Relaxed structures from a DFT study of these cases:
- (cyclopentadienyl)tris(dimethylamido)hafnium adsorbed on a full inhibitor layer of butylphosphonic acid (bound by BuPO3H2 → PC4H10O3* + ½ H2; 5.4 per nm²) on bare Cu(111)
- the reaction [C4H10O3P]* + HfCp(NMe2)3 → NMe2* + [C4H10O3P]Hf(C5H5)(NMe2)2* (HfCp(NMe2)3 = (cyclopentadienyl)tris(dimethylamido)hafnium) at a full inhibitor layer of butylphosphonic acid (bound by BuPO3H2 → PC4H10O3* + ½ H2; 5.4 per nm²) on bare Cu(111)
- the reaction HfCp(NMe2)3 → Hf(C5H5)(NMe2)2* + NMe2* (HfCp(NMe2)3 = (cyclopentadienyl)tris(dimethylamido)hafnium) at a full inhibitor layer of butylphosphonic acid (bound by BuPO3H2 → PC4H10O3* + ½ H2; 5.4 per nm²) on bare Cu(111)
- the reaction HfCp(NMe2)3 → C11H22HfN3* + H* (by C-H scission; HfCp(NMe2)3 = (cyclopentadienyl)tris(dimethylamido)hafnium) at a full inhibitor layer of butylphosphonic acid (bound by BuPO3H2 → PC4H10O3* + ½ H2; 5.4 per nm²) on bare Cu(111)
- (cyclopentadienyl)tris(dimethylamido)hafnium adsorbed on a full inhibitor layer of butylphosphonic acid (bound by BuPO3H2 → PC4H10O3* + ½ H2; 5.4 per nm²), less one molecule per cell, on bare Cu(111)
- the reaction [C4H9O3P]H* + HfCp(NMe2)3 → [C4H9O3P]Hf(C5H5)(NMe2)2* + HNMe2 (HfCp(NMe2)3 = (cyclopentadienyl)tris(dimethylamido)hafnium) at a full inhibitor layer of butylphosphonic acid (bound by BuPO3H2 → PC4H10O3* + ½ H2; 5.4 per nm²), less one molecule per cell, on bare Cu(111)
- the reaction HfCp(NMe2)3 → C11H22HfN3* + H* (by C-H scission; HfCp(NMe2)3 = (cyclopentadienyl)tris(dimethylamido)hafnium) at a full inhibitor layer of butylphosphonic acid (bound by BuPO3H2 → PC4H10O3* + ½ H2; 5.4 per nm²), less one molecule per cell, on bare Cu(111)

They can include metastable forms and reference structures, such as a clean host or a free molecule. Learned potentials proposed many of the starting structures, and made any amorphous part.

A slab (C43Cu108H103HfN3O24P8), relaxed in r2SCAN+rVV10 with the first 54 atoms held:
290
Lattice="13.0813 0 0 -6.5407 11.3288 0 0 0 35" pbc="T T F"
Cu 2.907 0 6
Cu 7.267 0 6
Cu 11.628 0 6
Cu 0.727 1.259 6
Cu 5.087 1.259 6
Cu 9.448 1.259 6
Cu -1.454 2.518 6
Cu 2.907 2.518 6
Cu 7.267 2.518 6
Cu 0.727 3.776 6
Cu 5.087 3.776 6
Cu 9.448 3.776 6
Cu -1.454 5.035 6
Cu 2.907 5.035 6
Cu 7.267 5.035 6
Cu -3.634 6.294 6
Cu 0.727 6.294 6
Cu 5.087 6.294 6
Cu -1.454 7.553 6
Cu 2.907 7.553 6
Cu 7.267 7.553 6
Cu -3.634 8.811 6
Cu 0.727 8.811 6
Cu 5.087 8.811 6
Cu -5.814 10.07 6
Cu -1.453 10.07 6
Cu 2.907 10.07 6
Cu 1.454 0 8.055
Cu 5.814 0 8.055
Cu 10.174 0 8.055
Cu -0.727 1.259 8.055
Cu 3.634 1.259 8.055
Cu 7.994 1.259 8.055
Cu 1.454 2.518 8.055
Cu 5.814 2.518 8.055
Cu 10.174 2.518 8.055
Cu -0.727 3.776 8.055
Cu 3.634 3.776 8.055
Cu 7.994 3.776 8.055
Cu -2.907 5.035 8.055
Cu 1.454 5.035 8.055
Cu 5.814 5.035 8.055
Cu -0.727 6.294 8.055
Cu 3.634 6.294 8.055
Cu 7.994 6.294 8.055
Cu -2.907 7.553 8.055
Cu 1.454 7.553 8.055
Cu 5.814 7.553 8.055
Cu -5.087 8.811 8.055
Cu -0.727 8.811 8.055
Cu 3.634 8.811 8.055
Cu -2.907 10.07 8.055
Cu 1.454 10.07 8.055
Cu 5.814 10.07 8.055
Cu 4.348 0.009 10.14
Cu 2.19 1.237 10.093
Cu 10.878 1.24 10.089
Cu 6.532 1.263 10.146
Cu -0.017 2.498 10.076
Cu 4.363 2.495 10.084
Cu 8.727 2.51 10.137
Cu 2.167 3.759 10.091
Cu 6.549 3.771 10.121
Cu -0.005 5 10.124
Cu 4.351 5.034 10.089
Cu 8.717 5.006 10.088
Cu -2.182 6.254 10.089
Cu 6.526 6.285 10.111
Cu -0.003 7.521 10.074
Cu -4.368 7.564 10.09
Cu -2.208 8.812 10.087
Cu 2.166 8.765 10.084
Cu 4.362 10.037 10.082
Cu -0.01 10.068 10.068
Cu 2.163 11.317 10.069
Cu 6.529 11.287 10.076
Cu 10.903 3.759 10.16
Cu 2.163 6.276 10.161
Cu 4.331 7.522 10.159
Cu 6.517 8.802 10.156
Cu -4.385 10.057 10.176
Cu 0.733 1.195 12.013
Cu -3.605 6.312 12.029
Cu -1.471 7.539 12.032
Cu 0.687 8.796 12.04
Cu 2.887 10.01 12.013
Cu 9.429 1.179 12.127
Cu 11.626 2.446 12.137
Cu 2.899 2.462 12.079
Cu 0.727 3.662 12.129
Cu 5.107 3.768 12.052
Cu 2.887 5.02 12.118
Cu 7.286 5.026 12.13
Cu 7.271 7.575 12.11
Cu -1.45 10.067 12.081
Cu 0.733 11.3 12.117
Cu 5.043 11.263 12.06
Cu 2.906 0.003 12.189
Cu 5.131 1.238 12.236
Cu 7.282 2.54 12.168
Cu 9.506 3.742 12.205
Cu -1.456 5.011 12.212
Cu 0.694 6.237 12.166
Cu 5.091 6.248 12.179
Cu -3.606 8.811 12.218
Cu 5.037 8.77 12.18
Cu 2.826 7.514 12.282
Cu 7.231 10.05 12.264
O 3.638 3.549 13.662
O 8.275 6.1 13.703
O 11.801 0.92 13.8
O -0.337 5.639 13.927
O 0.203 9.233 13.896
O 2.761 0.078 14.147
O 8.743 0.451 14.054
O 7.716 2.754 14.073
O 4.523 8.595 14.088
O 0.673 3.336 14.16
O 5.263 6.171 14.211
O -3.193 8.944 14.24
O 5.136 1.636 14.308
O 10.049 4.405 14.263
O 1.97 7.469 14.321
O 6.804 10.316 14.312
P 4.42 2.882 14.816
P 9.218 5.574 14.805
P 12.594 0.186 14.892
P 8.394 1.688 14.91
P 0.343 4.647 14.88
H 5.391 4.846 14.906
P 5.17 7.518 14.939
H -3.025 7.632 14.868
P 1.131 8.603 14.926
H 6.763 8.927 14.944
H 2.209 10.484 14.916
H 5.002 0.258 15.001
H 0.625 2.042 14.983
H 9.947 3.135 15.032
H 1.849 6.192 14.96
P -3.214 10.287 14.99
O -2.901 6.704 15.29
O 6.615 8.005 15.347
O 5.423 3.943 15.38
O 1.655 5.293 15.439
O -1.757 10.699 15.434
O 9.701 2.287 15.544
O 2.082 9.695 15.533
O 0.481 1.223 15.562
H 2.63 1.781 15.91
H 4.278 10.301 15.858
H 6.741 0.408 16
H -1.383 3.527 16.013
H 7.563 4.348 15.957
H -0.511 7.277 15.984
C 3.358 2.535 16.21
C 8.246 5.15 16.243
H 3.398 6.683 16.216
C 4.98 11.043 16.242
C 7.406 1.207 16.327
C -0.665 4.287 16.321
C 0.146 8.082 16.326
H -4.998 9.527 16.325
H 2.821 3.474 16.376
H 7.637 6.045 16.41
H 10.951 0.623 16.453
H 6.778 2.075 16.546
H -1.238 5.192 16.547
C 4.282 7.263 16.477
H -0.5 8.949 16.505
C -4.068 10.044 16.549
H 3.926 8.243 16.807
H -4.339 11.032 16.934
H -2.776 8.394 17.128
H 5.453 5.606 17.233
H 4.551 1.132 17.348
H 0.695 2.922 17.301
H 9.629 3.905 17.34
H 6.153 9.584 17.332
H 2.285 11.267 17.349
H 1.509 6.82 17.428
C 4.102 2.121 17.482
C 9.024 4.798 17.51
C 5.667 10.547 17.515
C 8.149 0.761 17.584
C 0.093 3.797 17.557
C 5.038 6.551 17.597
C 0.898 7.709 17.601
C -3.285 9.243 17.595
H 4.925 2.819 17.673
H 9.715 5.61 17.76
H 6.457 11.246 17.814
H 0.786 4.571 17.905
H 5.885 7.162 17.928
H 1.586 8.518 17.874
H 8.763 1.582 17.971
H -2.504 9.873 18.036
H 8.132 8.046 18.209
H -0.024 10.849 18.212
H 11.485 2.693 18.284
H 3.833 9.773 18.327
H 7.332 3.804 18.382
H 3.272 5.652 18.406
H 2.332 1.447 18.509
H -0.777 6.675 18.452
C 7.15 0.306 18.643
C 3.185 2.11 18.7
C -0.877 3.425 18.673
C 8.079 4.551 18.682
C -4.216 8.713 18.682
C 4.674 10.393 18.662
H 2.761 3.112 18.833
C 4.108 6.262 18.771
C -0.06 7.447 18.755
H 10.784 0.044 18.902
H 6.479 1.138 18.88
H -1.465 4.308 18.947
H 7.519 5.469 18.888
H -0.652 8.351 18.941
H 3.664 7.202 19.122
H -4.791 9.543 19.107
H -2.895 7.143 19.38
H 5.216 4.595 19.598
H 0.31 1.915 19.688
H 5.735 8.804 19.678
H 1.917 10.277 19.717
H 9.32 3.145 19.779
C -3.484 7.967 19.788
H 4.235 0.642 19.909
C -0.197 2.858 19.911
C 8.786 4.085 19.947
C 4.789 5.546 19.927
H 1.213 6.099 19.882
C 5.297 9.781 19.905
C 1.262 11.129 19.919
C 3.897 1.68 19.975
C 0.644 7.019 20.035
H 4.776 2.303 20.162
H 0.553 3.55 20.305
H 9.52 4.822 20.285
H 5.604 6.144 20.345
H -2.796 8.628 20.324
H 6.092 10.417 20.307
H 8.412 0.578 20.387
H 1.345 7.788 20.373
H -4.176 7.543 20.519
H -0.922 2.665 20.704
H 4.088 5.334 20.737
H 4.564 9.643 20.703
H 0.517 10.809 20.652
H 3.242 1.762 20.844
H 8.077 3.926 20.763
H -0.07 6.84 20.843
H -4.796 11.214 20.981
H 10.489 0.585 21.465
H 6.875 7.919 21.626
H -4.787 9.584 21.662
C -4.663 10.635 21.91
H 2.6 9.839 22.095
H -3.619 10.792 22.225
H 1.011 1.771 22.385
C 10.703 0.675 22.542
H 4.362 7.644 22.473
H 11.662 1.188 22.64
C 6.565 7.863 22.658
N -5.594 11.052 22.933
H 9.928 1.325 22.977
C 5.234 7.716 23.105
C 2.895 10.075 23.13
N 4.192 10.708 23.197
C 1.186 1.122 23.257
H 2.113 10.733 23.537
H 2.228 1.283 23.575
H 2.877 9.148 23.705
C 7.407 7.943 23.794
H -4.602 8.073 23.781
Hf 5.986 10.035 23.902
H 0.534 1.455 24.066
C 5.247 7.712 24.519
C 6.592 7.849 24.946
H 4.386 7.629 25.166
N 6.021 10.984 25.706
H 10.571 0.276 25.853
H -5.013 10.532 25.889
H 6.931 7.882 25.971
C 11.483 0.261 26.451
C -5.83 10.97 26.471
H 1.022 0.66 26.75
H 11.724 1.298 26.734
H -5.927 10.394 27.404
H 4.732 11.047 27.386

A slab (C43Cu108H103HfN3O24P8), relaxed in r2SCAN+rVV10 with the first 54 atoms held:
290
Lattice="13.0813 0 0 -6.5407 11.3288 0 0 0 35" pbc="T T F"
Cu 2.907 0 6
Cu 7.267 0 6
Cu 11.628 0 6
Cu 0.727 1.259 6
Cu 5.087 1.259 6
Cu 9.448 1.259 6
Cu -1.454 2.518 6
Cu 2.907 2.518 6
Cu 7.267 2.518 6
Cu 0.727 3.776 6
Cu 5.087 3.776 6
Cu 9.448 3.776 6
Cu -1.454 5.035 6
Cu 2.907 5.035 6
Cu 7.267 5.035 6
Cu -3.634 6.294 6
Cu 0.727 6.294 6
Cu 5.087 6.294 6
Cu -1.454 7.553 6
Cu 2.907 7.553 6
Cu 7.267 7.553 6
Cu -3.634 8.811 6
Cu 0.727 8.811 6
Cu 5.087 8.811 6
Cu -5.814 10.07 6
Cu -1.453 10.07 6
Cu 2.907 10.07 6
Cu 1.454 0 8.055
Cu 5.814 0 8.055
Cu 10.174 0 8.055
Cu -0.727 1.259 8.055
Cu 3.634 1.259 8.055
Cu 7.994 1.259 8.055
Cu 1.454 2.518 8.055
Cu 5.814 2.518 8.055
Cu 10.174 2.518 8.055
Cu -0.727 3.776 8.055
Cu 3.634 3.776 8.055
Cu 7.994 3.776 8.055
Cu -2.907 5.035 8.055
Cu 1.454 5.035 8.055
Cu 5.814 5.035 8.055
Cu -0.727 6.294 8.055
Cu 3.634 6.294 8.055
Cu 7.994 6.294 8.055
Cu -2.907 7.553 8.055
Cu 1.454 7.553 8.055
Cu 5.814 7.553 8.055
Cu -5.087 8.811 8.055
Cu -0.727 8.811 8.055
Cu 3.634 8.811 8.055
Cu -2.907 10.07 8.055
Cu 1.454 10.07 8.055
Cu 5.814 10.07 8.055
Cu 4.348 0.007 10.146
Cu 2.191 1.236 10.092
Cu 10.878 1.242 10.086
Cu -0.018 2.498 10.076
Cu 4.363 2.494 10.084
Cu 8.726 2.514 10.136
Cu 2.167 3.759 10.092
Cu 6.547 3.772 10.119
Cu -0.002 5.003 10.124
Cu 4.35 5.033 10.089
Cu 8.718 5.009 10.088
Cu -2.18 6.259 10.092
Cu 6.526 6.287 10.11
Cu -0.002 7.521 10.076
Cu -4.368 7.565 10.091
Cu -2.205 8.814 10.093
Cu 2.167 8.766 10.088
Cu 4.362 10.038 10.082
Cu -0.007 10.074 10.076
Cu 2.163 11.318 10.071
Cu 6.529 11.286 10.076
Cu 6.531 1.261 10.151
Cu 10.903 3.762 10.159
Cu 2.165 6.277 10.167
Cu 4.332 7.522 10.158
Cu 6.518 8.802 10.158
Cu -4.385 10.056 10.177
Cu 0.73 1.193 12.01
Cu -3.603 6.312 12.03
Cu -1.466 7.541 12.041
Cu 0.697 8.8 12.039
Cu 2.888 10.013 12.015
Cu 9.43 1.192 12.118
Cu 11.625 2.446 12.137
Cu 2.894 2.457 12.076
Cu 0.725 3.658 12.128
Cu 5.1 3.762 12.052
Cu 2.885 5.015 12.124
Cu 7.283 5.026 12.126
Cu 7.269 7.574 12.114
Cu -1.444 10.072 12.093
Cu 0.74 11.309 12.139
Cu 5.04 11.267 12.057
Cu 5.125 1.239 12.241
Cu 7.279 2.548 12.163
Cu 9.508 3.746 12.209
Cu -1.453 5.014 12.205
Cu 0.7 6.235 12.173
Cu 5.09 6.241 12.173
Cu -3.606 8.808 12.217
Cu 5.036 8.766 12.178
Cu -3.64 11.326 12.191
Cu 2.828 7.513 12.292
Cu 7.223 10.048 12.267
O 3.597 3.545 13.667
O 8.251 6.095 13.694
O 11.728 0.893 13.813
O -0.38 5.599 13.927
O 0.094 9.121 13.887
O 8.615 0.423 14.027
O 2.708 0.048 14.145
O 7.636 2.746 14.082
O 4.467 8.548 14.072
O 0.637 3.299 14.156
O 5.248 6.139 14.205
O -3.236 8.915 14.242
O 5.08 1.621 14.311
O 9.99 4.368 14.262
O 1.915 7.42 14.333
O 6.744 10.294 14.309
P 4.366 2.867 14.823
P 9.179 5.551 14.8
P 12.529 0.158 14.897
P 8.305 1.663 14.901
P 0.292 4.603 14.882
H 5.354 4.817 14.916
P 5.127 7.484 14.932
H -3.052 7.6 14.869
P 1.048 8.541 14.923
H 6.704 8.916 14.942
H 2.09 10.452 14.885
H 4.946 0.243 14.998
H 0.573 2.005 14.984
H 9.882 3.084 15.018
H 1.793 6.149 14.979
P -3.26 10.26 14.989
O -2.925 6.669 15.284
O 6.561 7.994 15.349
O 5.362 3.923 15.406
O -1.803 10.679 15.428
O 9.634 2.231 15.518
O 1.592 5.253 15.461
O 1.978 9.665 15.506
O 0.417 1.192 15.568
H 2.576 1.75 15.902
H 7.502 4.352 15.945
H 4.218 10.261 15.859
H 6.656 0.396 16.013
H -1.434 3.459 15.993
H -0.568 7.211 16.012
C 3.297 2.507 16.209
C 8.197 5.142 16.235
H 3.367 6.608 16.196
C 4.919 11.004 16.246
C 7.334 1.187 16.331
C -0.728 4.227 16.311
C 0.085 8.026 16.339
H -5.042 9.496 16.322
H 2.753 3.442 16.377
H 7.605 6.047 16.405
H 10.885 0.581 16.458
H -1.313 5.125 16.532
C 4.231 7.216 16.462
H -0.568 8.889 16.515
C -4.115 10.017 16.548
H 6.719 2.061 16.562
H 3.844 8.188 16.781
H -4.389 11.004 16.931
H -2.839 8.358 17.134
H 5.434 5.595 17.243
H 0.645 2.883 17.304
H 9.559 3.868 17.327
H 6.105 9.554 17.335
H 2.211 11.228 17.333
H 4.492 1.107 17.351
H 1.475 6.793 17.44
C 4.037 2.094 17.484
C 8.968 4.769 17.501
C 5.608 10.511 17.519
C 8.088 0.729 17.578
C 0.021 3.744 17.555
C 4.995 6.532 17.596
C 0.85 7.673 17.611
C -3.332 9.22 17.596
H 4.856 2.796 17.68
H 9.672 5.569 17.757
H 6.39 11.218 17.82
H 0.692 4.53 17.918
H 5.824 7.167 17.928
H 1.525 8.496 17.876
H 8.715 1.542 17.961
H -2.538 9.845 18.02
H 11.423 2.602 18.248
H 8.073 8.058 18.245
H -0.088 10.829 18.221
H 3.785 9.711 18.332
H 7.264 3.793 18.367
H 3.238 5.607 18.395
H 2.27 1.404 18.505
H -0.806 6.616 18.474
C 7.095 0.283 18.646
C 3.116 2.075 18.699
C -0.958 3.344 18.654
C 8.018 4.532 18.67
C -4.257 8.716 18.7
C 4.616 10.345 18.665
H 2.681 3.073 18.829
C 4.061 6.232 18.764
C -0.099 7.402 18.771
H 6.431 1.12 18.886
H -1.566 4.214 18.927
H 7.466 5.456 18.873
H 4.17 11.319 18.901
H -0.704 8.296 18.954
H 3.6 7.165 19.109
H -4.811 9.561 19.126
H -2.95 7.131 19.393
H 5.185 4.583 19.606
H 0.251 1.854 19.672
H 5.702 8.777 19.689
H 1.861 10.248 19.711
H 9.24 3.116 19.773
C -3.52 7.968 19.802
H 4.173 0.618 19.915
C -0.285 2.78 19.897
C 8.715 4.061 19.938
C 4.746 5.531 19.927
H 1.196 6.076 19.901
C 5.248 9.748 19.912
C 1.213 11.104 19.917
C 3.827 1.654 19.977
C 0.616 6.991 20.051
H 4.701 2.284 20.164
H 0.438 3.487 20.313
H 9.453 4.792 20.279
H 5.553 6.141 20.343
H -2.815 8.623 20.322
H 6.033 10.399 20.309
H 8.372 0.551 20.378
H 1.31 7.77 20.38
H -4.208 7.561 20.547
H -1.019 2.556 20.676
H 4.044 5.316 20.736
H 4.518 9.602 20.71
H 0.472 10.791 20.657
H 3.169 1.734 20.844
H 8 3.909 20.75
H -0.092 6.809 20.863
H -4.89 11.22 21.017
H 10.383 0.524 21.531
H 6.872 7.878 21.64
H -4.844 9.586 21.686
C -4.748 10.639 21.942
H 2.54 9.715 22.045
H -3.708 10.819 22.264
H 0.856 1.75 22.426
H 4.363 7.523 22.463
C 10.568 0.571 22.616
C 6.555 7.811 22.669
H 11.505 1.114 22.761
N -5.693 11.026 22.965
H 9.76 1.172 23.061
C 5.226 7.622 23.104
C 2.815 9.906 23.095
N 4.09 10.576 23.211
C 1.05 1.1 23.294
H 2.007 10.518 23.524
H 2.089 1.288 23.609
H 2.821 8.951 23.621
C 7.384 7.915 23.812
H -4.629 8.077 23.809
Hf 5.905 9.961 23.913
H 0.392 1.412 24.107
C 5.226 7.615 24.518
C 6.563 7.792 24.957
H 4.362 7.506 25.157
N 5.901 10.905 25.719
H 10.424 0.105 25.858
H -5.116 10.547 25.914
H 6.891 7.835 25.985
C 11.329 0.12 26.465
C -5.957 10.938 26.494
H 0.843 0.637 26.79
H 11.523 1.161 26.768
H 7.047 10.345 27.419
H 4.594 10.88 27.388

A slab (C32Cu108H80O24P8), relaxed in r2SCAN+rVV10 with the first 54 atoms held:
252
Lattice="13.0813 0 0 -6.5407 11.3288 0 0 0 27.5" pbc="T T F"
Cu 2.907 0 6
Cu 7.267 0 6
Cu 11.628 0 6
Cu 0.727 1.259 6
Cu 5.087 1.259 6
Cu 9.448 1.259 6
Cu -1.454 2.518 6
Cu 2.907 2.518 6
Cu 7.267 2.518 6
Cu 0.727 3.776 6
Cu 5.087 3.776 6
Cu 9.448 3.776 6
Cu -1.454 5.035 6
Cu 2.907 5.035 6
Cu 7.267 5.035 6
Cu -3.634 6.294 6
Cu 0.727 6.294 6
Cu 5.087 6.294 6
Cu -1.454 7.553 6
Cu 2.907 7.553 6
Cu 7.267 7.553 6
Cu -3.634 8.811 6
Cu 0.727 8.811 6
Cu 5.087 8.811 6
Cu -5.814 10.07 6
Cu -1.453 10.07 6
Cu 2.907 10.07 6
Cu 1.454 0 8.055
Cu 5.814 0 8.055
Cu 10.174 0 8.055
Cu -0.727 1.259 8.055
Cu 3.634 1.259 8.055
Cu 7.994 1.259 8.055
Cu 1.454 2.518 8.055
Cu 5.814 2.518 8.055
Cu 10.174 2.518 8.055
Cu -0.727 3.776 8.055
Cu 3.634 3.776 8.055
Cu 7.994 3.776 8.055
Cu -2.907 5.035 8.055
Cu 1.454 5.035 8.055
Cu 5.814 5.035 8.055
Cu -0.727 6.294 8.055
Cu 3.634 6.294 8.055
Cu 7.994 6.294 8.055
Cu -2.907 7.553 8.055
Cu 1.454 7.553 8.055
Cu 5.814 7.553 8.055
Cu -5.087 8.811 8.055
Cu -0.727 8.811 8.055
Cu 3.634 8.811 8.055
Cu -2.907 10.07 8.055
Cu 1.454 10.07 8.055
Cu 5.814 10.07 8.055
Cu 2.169 1.237 10.127
Cu 10.877 1.243 10.097
Cu 6.546 1.266 10.086
Cu 0.004 2.513 10.113
Cu 4.362 2.515 10.09
Cu 8.69 2.508 10.09
Cu 6.543 3.744 10.095
Cu 2.157 3.764 10.086
Cu 10.882 3.756 10.124
Cu -0.026 5.002 10.13
Cu 4.384 5.022 10.11
Cu 8.706 5.01 10.115
Cu -2.199 6.248 10.109
Cu 2.187 6.279 10.105
Cu 6.539 6.263 10.102
Cu -4.343 7.542 10.113
Cu 0.001 7.548 10.078
Cu -2.202 8.783 10.074
Cu 2.181 8.782 10.103
Cu 6.507 8.797 10.086
Cu -4.351 10.051 10.125
Cu -0.003 10.071 10.087
Cu -2.206 11.324 10.102
Cu 2.157 11.319 10.097
Cu 6.522 11.32 10.09
Cu 4.355 7.542 10.172
Cu 4.349 10.046 10.154
Cu 7.27 7.574 12.046
Cu -1.497 10.011 12.046
Cu 7.217 0.008 12.098
Cu 0.727 1.24 12.124
Cu 5.071 1.204 12.07
Cu 9.411 1.25 12.092
Cu 2.909 2.47 12.089
Cu 11.63 2.503 12.089
Cu 5.138 3.729 12.11
Cu 9.433 3.711 12.118
Cu 2.928 5.038 12.06
Cu 7.276 4.994 12.124
Cu 0.705 6.282 12.082
Cu -1.457 7.498 12.058
Cu 0.645 8.773 12.104
Cu 7.262 10.045 12.07
Cu 2.873 10.078 12.121
Cu 5.049 11.316 12.142
Cu 0.732 3.783 12.204
Cu -1.466 5.009 12.218
Cu 5.116 6.307 12.171
Cu 9.399 6.273 12.154
Cu 2.882 7.518 12.196
Cu -3.624 8.782 12.224
Cu -3.667 11.318 12.216
Cu 5.084 8.854 12.259
O 6.595 3.707 13.553
O 6.452 1.166 13.656
O 3.457 3.684 13.677
O 12.367 1.145 13.814
O 8.716 2.344 13.797
O 1.419 9.736 13.76
P 7.205 2.437 14.14
O -1.87 4.642 14.145
O 9.033 5.964 14.149
O 5.514 6.328 14.096
O 2.756 0.047 14.229
O 2.525 7.52 14.248
O -2.733 9.06 14.223
O 1.045 3.954 14.302
O 5.271 8.876 14.349
H 5.509 0.178 14.677
H 7.998 7.016 14.718
H 9.849 1.823 14.774
P 2.484 3.978 14.831
P -2.788 5.557 14.93
P 5.842 7.563 14.909
H -2.324 7.711 14.926
P 1.997 8.826 14.855
H 2.728 6.186 14.966
O 7.407 7.774 15.018
P -2.928 10.379 14.987
H 0.071 3.285 15.14
H 4.031 9.389 15.117
P 11.997 1.392 15.269
O -2.04 6.862 15.397
O -1.521 11.004 15.377
O 10.456 1.432 15.475
O 2.838 5.333 15.508
H -0.037 7.932 15.57
O 3.154 9.585 15.594
O -0.459 2.699 15.812
H 2.193 1.88 15.866
C 6.961 2.462 15.927
H 7.352 0.349 16.108
H 3.798 2.52 16.123
H 5.872 2.459 16.051
C 2.736 2.786 16.15
H 9.528 3.707 16.122
C 0.753 8.488 16.084
H 5.546 10.506 16.11
H 0.542 0.02 16.208
H 7.315 3.417 16.321
C 12.549 0.123 16.39
C 9.768 4.727 16.432
H 0.308 9.446 16.373
H -4.533 9.468 16.419
C 7.587 1.27 16.649
H 8.672 1.356 16.636
H 5.376 5.192 16.589
C 5.264 7.332 16.592
H 4.173 7.357 16.588
C -3.628 10.053 16.606
H 8.83 5.2 16.744
H 1.631 6.72 16.936
H -3.93 11.024 17.015
H 6.851 5.978 17.14
H -2.302 8.431 17.122
H -1.335 4.402 17.243
C 5.756 6.021 17.197
H 5.591 8.189 17.192
C 1.279 7.696 17.282
C 2.351 3.291 17.539
H 1.289 3.558 17.556
C -2.328 4.689 17.597
C -2.689 9.343 17.582
H 2.142 8.195 17.733
H 2.905 4.21 17.751
H -1.824 9.988 17.767
C 12.274 0.496 17.85
H -0.699 7.107 17.877
H 11.192 0.532 18.023
H -0.43 1.507 18.036
H -2.236 5.688 18.035
H 6.039 1.039 18.14
C 7.131 1.124 18.096
H 7.823 8.275 18.119
H 10.206 2.709 18.201
H 0.913 10.297 18.174
H 9.022 7.011 18.365
C 0.217 7.468 18.352
H 1.993 1.394 18.498
H 3.669 1.908 18.528
H -5.666 10.685 18.529
C 2.638 2.27 18.634
C 5.326 5.85 18.647
H 2.327 11.28 18.598
H 7.409 2.007 18.677
H 5.385 3.681 18.669
C 10.289 3.701 18.662
H 4.234 5.928 18.711
C 1.21 11.198 18.709
C -4.457 7.941 18.781
H -0.042 8.421 18.831
H 5.871 9.895 18.801
C 6.382 10.864 18.839
C -3.351 8.983 18.911
H 9.278 3.973 18.99
H 0.788 5.476 18.966
C 5.805 4.526 19.224
H 6.895 4.45 19.161
H 5.713 6.683 19.243
C 0.696 6.475 19.4
H -3.745 9.892 19.382
H -0.843 3.394 19.545
H -2.578 8.601 19.587
H 8.174 7.71 19.749
O 3.569 8.563 19.655
H 1.68 6.768 19.769
H 0.846 11.106 19.775
C -1.86 3.641 19.861
C 2.44 2.854 20.026
H 1.416 3.209 20.164
H 3.102 3.71 20.18
H 0.011 6.407 20.248
Cu 2.452 10.531 20.233
C 12.911 0.092 20.258
H 0.228 1.108 20.279
H 5.528 4.409 20.274
H -1.817 4.604 20.374
H 10.904 2.887 20.585
H 11.901 0.127 20.676
H 2.649 2.121 20.808
H -6.074 10.838 20.934
P 3.926 8.607 21.114
H 5.949 9.346 21.174
H 3.694 6.294 21.379
O 5.508 8.514 21.384
O 3.394 9.909 21.746
C 3.377 7.139 22
H 2.284 7.153 21.969
C 3.876 6.972 23.437
H 4.97 6.997 23.445
H 3.585 5.975 23.784
H 3.624 9.012 24.079
H 2.239 7.992 24.382
C 3.334 8.012 24.411
C 3.819 7.769 25.833
H 4.91 7.818 25.886
H 3.516 6.783 26.192
H 3.42 8.513 26.524
